Relaxed structures: P63/mmc AuSn(10-11) on Pm-3n Cr3Si(100)

2 cells of AuSn(10-11) on 3 of Cr3Si(100), with [1-210] along [010]; the film is strained by +3.0% and −0.5% in the plane and −1.5% along its normal. The learned potential PET-MAD placed the film on the substrate, for up to three pairs of terminations. DFT then relaxed up to 6 Å on each side of the interface, with the rest of the substrate held and the rest of the film rigid, and the same atoms of each slab alone.

The interface (16 Au, 54 Cr, 18 Si and 16 Sn atoms), relaxed in r2SCAN+rVV10:
104
Lattice="4.4659 0 0 0 13.3977 0 0 0 38.4" pbc="T T F"
Si 4.463 0.001 7.211
Si 4.463 4.467 7.211
Si 4.463 8.933 7.211
Cr 2.231 1.044 7.446
Cr 2.229 3.417 7.445
Cr 2.231 5.51 7.446
Cr 2.229 7.882 7.445
Cr 2.231 9.976 7.446
Cr 2.229 12.348 7.445
Cr 0.003 2.234 8.216
Cr 0.003 6.7 8.216
Cr 0.003 11.166 8.216
Cr 1.092 0.001 9.494
Cr 3.373 0.001 9.493
Si 2.234 2.234 9.536
Cr 1.092 4.467 9.494
Cr 3.373 4.467 9.493
Si 2.234 6.7 9.536
Cr 1.092 8.933 9.494
Cr 3.373 8.933 9.493
Si 2.234 11.166 9.536
Cr 0.001 2.234 10.567
Cr 0.001 6.7 10.567
Cr 0.001 11.166 10.567
Si 0 0.002 11.717
Cr 2.233 1.107 11.717
Cr 2.233 3.361 11.717
Si 0 4.468 11.717
Cr 2.233 5.573 11.717
Cr 2.233 7.827 11.717
Si 0 8.934 11.717
Cr 2.233 10.039 11.717
Cr 2.233 12.293 11.717
Cr 0 2.233 12.82
Cr 0 6.699 12.82
Cr 0 11.165 12.82
Cr 1.116 0 13.937
Cr 3.349 0 13.937
Si 2.233 2.233 13.937
Cr 1.116 4.466 13.937
Cr 3.349 4.466 13.937
Si 2.233 6.699 13.937
Cr 1.116 8.932 13.937
Cr 3.349 8.932 13.937
Si 2.233 11.165 13.937
Cr 0 2.234 15.038
Cr 0 6.688 15.03
Cr 0 11.171 15.02
Cr 2.233 10.05 16.141
Si 0 0.009 16.193
Cr 2.233 1.112 16.185
Cr 2.233 3.343 16.186
Si 0 4.457 16.198
Cr 2.233 5.582 16.18
Cr 2.233 7.81 16.157
Si 0 8.925 16.157
Cr 2.233 12.279 16.187
Cr 0 6.695 17.327
Cr 0 11.168 17.302
Cr 0 2.236 17.364
Cr 1.148 8.947 18.324
Cr 3.319 8.948 18.324
Si 2.233 2.165 18.434
Cr 1.185 4.475 18.407
Cr 3.281 4.475 18.407
Si 2.233 6.737 18.449
Si 2.233 11.126 18.425
Cr 1.11 13.376 18.438
Cr 3.356 13.376 18.439
Cr 0 11.227 19.398
Cr 0 2.286 19.497
Cr 0 6.835 19.454
Sn 2.233 3.099 20.922
Sn 0.001 9.105 20.906
Au 2.233 11.957 20.868
Au 0.001 4.769 20.989
Sn 0.001 0.066 21.09
Sn 2.233 6.653 21.21
Au 0.001 2.483 22.596
Au 2.234 9.328 22.577
Sn 2.234 11.814 23.725
Sn 0.001 5.071 23.837
Au 0.001 0.134 24.011
Au 2.234 6.879 24.04
Sn 2.234 1.969 24.336
Sn 0.001 8.692 24.287
Au 2.234 4.568 25.576
Au 0.001 11.267 25.576
Sn 4.465 0.397 26.911
Sn 2.232 7.096 26.911
Au 2.234 2.224 27.123
Au 0.001 8.923 27.123
Sn 0.002 4.006 27.262
Sn 2.235 10.705 27.262
Au 4.463 6.518 28.585
Au 2.23 13.217 28.585
Sn 2.232 2.455 29.916
Sn 4.465 9.154 29.916
Au 0.001 4.208 30.167
Au 2.234 10.907 30.167
Sn 2.233 5.85 30.406
Sn 0 12.549 30.406
Au 4.463 1.642 31.227
Au 2.23 8.341 31.227

The strained slab of P63/mmc AuSn(10-11) alone (16 Au and 16 Sn atoms), relaxed in r2SCAN+rVV10:
32
Lattice="4.4659 0 0 0 13.3977 0 0 0 24" pbc="T T F"
Sn 2.152 3.402 6.868
Sn 4.381 10.102 6.868
Sn 4.316 0.116 7.116
Au 4.325 5.265 7.142
Sn 2.092 6.813 7.116
Au 2.083 11.965 7.142
Au 4.407 2.6 8.409
Au 2.173 9.299 8.407
Sn 4.456 5.056 9.901
Sn 2.223 11.753 9.901
Au 4.43 0.186 9.985
Au 2.198 6.886 9.985
Sn 2.187 2.013 10.128
Sn 4.42 8.712 10.127
Au 2.235 4.532 11.55
Au 0.003 11.231 11.55
Sn 0.001 0.362 12.885
Sn 2.234 7.061 12.885
Au 2.235 2.188 13.097
Au 0.002 8.887 13.097
Sn 0.003 3.971 13.236
Sn 2.236 10.669 13.236
Au 4.464 6.483 14.559
Au 2.231 13.182 14.559
Sn 2.233 2.42 15.89
Sn 0.001 9.119 15.89
Au 0.002 4.173 16.141
Au 2.235 10.871 16.141
Sn 2.234 5.814 16.38
Sn 0.001 12.513 16.38
Au 4.465 1.606 17.201
Au 2.232 8.305 17.201

The interface (16 Au, 54 Cr, 18 Si and 16 Sn atoms), relaxed in r2SCAN+rVV10:
104
Lattice="4.4659 0 0 0 13.3977 0 0 0 38.4" pbc="T T F"
Si 4.463 0.001 7.215
Si 4.463 4.467 7.215
Si 4.463 8.933 7.215
Cr 2.231 1.044 7.45
Cr 2.229 3.417 7.449
Cr 2.231 5.51 7.45
Cr 2.229 7.882 7.449
Cr 2.231 9.976 7.45
Cr 2.229 12.348 7.449
Cr 0.003 2.234 8.22
Cr 0.003 6.7 8.22
Cr 0.003 11.166 8.22
Cr 1.092 0.001 9.498
Cr 3.373 0.001 9.497
Si 2.234 2.234 9.539
Cr 1.092 4.467 9.498
Cr 3.373 4.467 9.497
Si 2.234 6.7 9.539
Cr 1.092 8.933 9.498
Cr 3.373 8.933 9.497
Si 2.234 11.166 9.539
Cr 0.001 2.234 10.571
Cr 0.001 6.7 10.571
Cr 0.001 11.166 10.571
Si 0 0.002 11.721
Cr 2.233 1.107 11.721
Cr 2.233 3.361 11.721
Si 0 4.468 11.721
Cr 2.233 5.573 11.721
Cr 2.233 7.827 11.721
Si 0 8.934 11.721
Cr 2.233 10.039 11.721
Cr 2.233 12.293 11.721
Cr 0 2.233 12.824
Cr 0 6.699 12.824
Cr 0 11.165 12.824
Cr 1.116 0 13.941
Cr 3.349 0 13.941
Si 2.233 2.233 13.941
Cr 1.116 4.466 13.941
Cr 3.349 4.466 13.941
Si 2.233 6.699 13.941
Cr 1.116 8.932 13.941
Cr 3.349 8.932 13.941
Si 2.233 11.165 13.941
Cr 0 2.221 15.042
Cr 0 6.703 15.032
Cr 0 11.169 15.047
Si 4.465 0 16.183
Cr 2.232 1.119 16.21
Cr 2.233 3.344 16.162
Si 0 4.457 16.152
Cr 2.232 5.585 16.165
Cr 2.233 7.809 16.163
Si 0 8.933 16.18
Cr 2.233 10.055 16.173
Cr 2.233 12.28 16.232
Cr 4.465 6.687 17.305
Cr 0.001 11.158 17.34
Cr 0.002 2.239 17.358
Cr 1.109 4.474 18.35
Cr 1.182 8.911 18.346
Cr 3.282 8.908 18.349
Cr 1.05 0.018 18.441
Cr 3.414 0.022 18.444
Si 2.236 2.263 18.439
Cr 3.354 4.48 18.35
Si 2.229 6.687 18.449
Si 2.234 11.135 18.487
Cr 4.458 6.452 19.448
Cr 0.004 2.4 19.489
Cr 4.465 11.166 19.454
Au 2.207 12.325 20.727
Au 0.01 8.786 20.754
Au 2.235 1.71 20.913
Sn 2.235 4.525 20.898
Au 0.091 5.976 22.016
Sn 4.465 0.749 22.101
Sn 2.256 7.788 22.072
Sn 4.366 11.116 22.177
Au 3.672 3.583 23.223
Au 2.112 10.415 23.621
Sn 4.177 6.012 24.749
Sn 1.883 12.881 24.835
Au 4.067 1.265 24.88
Au 2.018 7.854 24.898
Sn 1.746 3.02 25.115
Sn 4.29 9.618 25.222
Au 1.915 5.555 26.47
Au 4.148 12.254 26.47
Sn 4.149 1.354 27.869
Sn 1.916 8.053 27.869
Au 1.914 3.179 28.013
Au 4.147 9.877 28.013
Sn 4.149 4.991 28.162
Sn 1.916 11.69 28.162
Au 1.915 0.786 29.592
Au 4.148 7.485 29.592
Sn 1.923 3.299 30.906
Sn 4.156 9.998 30.906
Au 4.163 4.864 30.952
Au 1.93 11.563 30.952
Sn 4.153 0.023 31.224
Sn 1.92 6.721 31.224

The strained slab of P63/mmc AuSn(10-11) alone (16 Au and 16 Sn atoms), relaxed in r2SCAN+rVV10:
32
Lattice="4.4659 0 0 0 13.3977 0 0 0 24" pbc="T T F"
Au 1.905 1.819 6.923
Au 4.138 8.518 6.923
Sn 1.905 4.326 7.607
Sn 4.138 11.025 7.607
Au 4.138 5.924 7.888
Au 1.905 12.623 7.888
Sn 4.138 0.926 8.125
Sn 1.905 7.625 8.125
Au 4.137 3.596 9.414
Au 1.904 10.295 9.414
Sn 4.137 6.096 10.783
Sn 1.904 12.794 10.783
Au 4.136 1.216 10.923
Au 1.903 7.915 10.923
Sn 1.904 3.05 11.03
Sn 4.137 9.749 11.03
Au 1.904 5.553 12.436
Au 4.136 12.252 12.436
Sn 4.138 1.352 13.835
Sn 1.905 8.051 13.835
Au 1.903 3.177 13.978
Au 4.136 9.876 13.978
Sn 4.138 4.99 14.128
Sn 1.905 11.689 14.128
Au 1.904 0.785 15.557
Au 4.137 7.483 15.557
Sn 1.912 3.297 16.871
Au 4.151 4.862 16.917
Sn 4.145 9.996 16.871
Au 1.918 11.561 16.917
Sn 4.142 0.021 17.19
Sn 1.909 6.72 17.19

The interface (16 Au, 54 Cr, 18 Si and 16 Sn atoms), relaxed in r2SCAN+rVV10:
104
Lattice="4.4659 0 0 0 13.3977 0 0 0 38.4" pbc="T T F"
Cr 0.002 2.225 7.029
Cr 0.002 6.691 7.029
Cr 0.002 11.157 7.029
Si 2.234 2.236 7.914
Si 2.234 6.702 7.914
Si 2.234 11.168 7.914
Cr 1.016 0.002 7.979
Cr 3.451 0.002 7.978
Cr 1.016 4.468 7.979
Cr 3.451 4.468 7.978
Cr 1.016 8.934 7.979
Cr 3.451 8.934 7.978
Cr 0 2.234 9.035
Cr 0 6.699 9.035
Cr 0 11.165 9.035
Si 4.465 0.001 10.224
Cr 2.232 1.121 10.186
Cr 2.232 3.345 10.186
Si 4.465 4.466 10.224
Cr 2.232 5.587 10.186
Cr 2.232 7.811 10.186
Si 4.465 8.932 10.224
Cr 2.232 10.053 10.186
Cr 2.232 12.277 10.186
Cr 0.001 2.231 11.357
Cr 0.001 6.697 11.357
Cr 0.001 11.163 11.357
Cr 1.116 0 12.421
Cr 3.349 0 12.421
Si 2.233 2.233 12.421
Cr 1.116 4.466 12.421
Cr 3.349 4.466 12.421
Si 2.233 6.699 12.421
Cr 1.116 8.932 12.421
Cr 3.349 8.932 12.421
Si 2.233 11.165 12.421
Cr 0 2.233 13.537
Cr 0 6.699 13.537
Cr 0 11.165 13.537
Cr 2.233 10.05 14.645
Si 4.465 0.007 14.662
Cr 2.232 1.123 14.661
Cr 2.233 3.344 14.668
Si 0.001 4.466 14.664
Cr 2.235 5.583 14.663
Cr 2.232 7.809 14.655
Si 4.465 8.927 14.656
Cr 2.232 12.282 14.652
Cr 0 11.165 15.826
Cr 4.465 2.237 15.856
Cr 0 6.698 15.858
Cr 1.127 0.006 16.877
Cr 3.339 0.005 16.875
Si 2.231 2.221 16.921
Cr 1.127 4.463 16.886
Cr 3.34 4.465 16.882
Si 2.233 6.695 16.899
Cr 1.125 8.925 16.863
Cr 3.337 8.926 16.863
Si 2.232 11.153 16.867
Cr 0 11.163 18.021
Cr 4.461 2.224 18.09
Cr 4.462 6.716 18.109
Si 0.011 4.471 19.044
Si 4.465 8.97 19.037
Cr 2.236 12.265 19.029
Cr 2.26 3.353 19.085
Cr 2.251 5.602 19.104
Cr 2.227 7.814 19.081
Cr 2.233 10.063 19.084
Si 4.464 13.366 19.054
Cr 2.226 1.093 19.17
Au 4.463 11.168 20.744
Sn 0.06 2.216 20.841
Sn 4.309 6.601 20.95
Au 1.746 4.538 21.477
Sn 2.192 9.136 21.528
Sn 2.236 12.696 21.6
Au 2.361 1.96 22.561
Au 4.438 8.73 23.069
Au 0.021 6.056 23.878
Sn 2.277 4.309 24.141
Sn 0.046 11.269 24.061
Au 2.283 13.052 24.308
Sn 0.062 1.423 24.488
Sn 2.23 7.859 24.584
Au 0.051 3.951 25.803
Au 2.284 10.65 25.803
Sn 0.05 6.479 27.138
Sn 2.283 13.178 27.138
Au 0.051 1.607 27.349
Au 2.284 8.306 27.349
Sn 2.285 3.389 27.489
Sn 0.052 10.088 27.489
Au 2.28 5.901 28.811
Au 0.047 12.6 28.811
Sn 0.049 1.838 30.142
Sn 2.282 8.537 30.142
Au 2.284 3.591 30.394
Au 0.051 10.29 30.394
Sn 0.05 5.233 30.633
Sn 2.283 11.932 30.633
Au 2.281 1.025 31.453
Au 0.048 7.724 31.453
